Relaxed structures: Pt2Al3 with Pd on 1 of 8 Pt sites

The cell and atoms relaxed within their starting symmetry. The learned potential PET-MAD chose the sites of any additives.

The crystal (Al12PdPt7), relaxed in r2SCAN:
{"group": "Cm", "cell": {"a": 10.374, "b": 8.422, "c": 8.95, "beta": 125.41}, "sites": [["Al", "2a", 0.0005, 0.5, 0.9998], ["Al", "2a", 0.1567, 0, 0.6672], ["Al", "2a", 0.1572, 0.5, 0.6664], ["Al", "2a", 0.3428, 0.5, 0.332], ["Al", "2a", 0.3436, 0, 0.3335], ["Al", "2a", 0.4977, 0.5, 0.0005], ["Al", "4b", 0.0937, 0.2511, 0.8338], ["Al", "4b", 0.2483, 0.2495, 0.4999], ["Al", "4b", 0.4074, 0.2494, 0.1666], ["Pd", "2a", 0.4141, 0.5, 0.6667], ["Pt", "2a", 0.0838, 0, 0.3334], ["Pt", "2a", 0.0853, 0.5, 0.3341], ["Pt", "2a", 0.4165, 0, 0.6663], ["Pt", "4b", 0.167, 0.2497, 0.1668], ["Pt", "4b", 0.3345, 0.2506, 0.833]]}
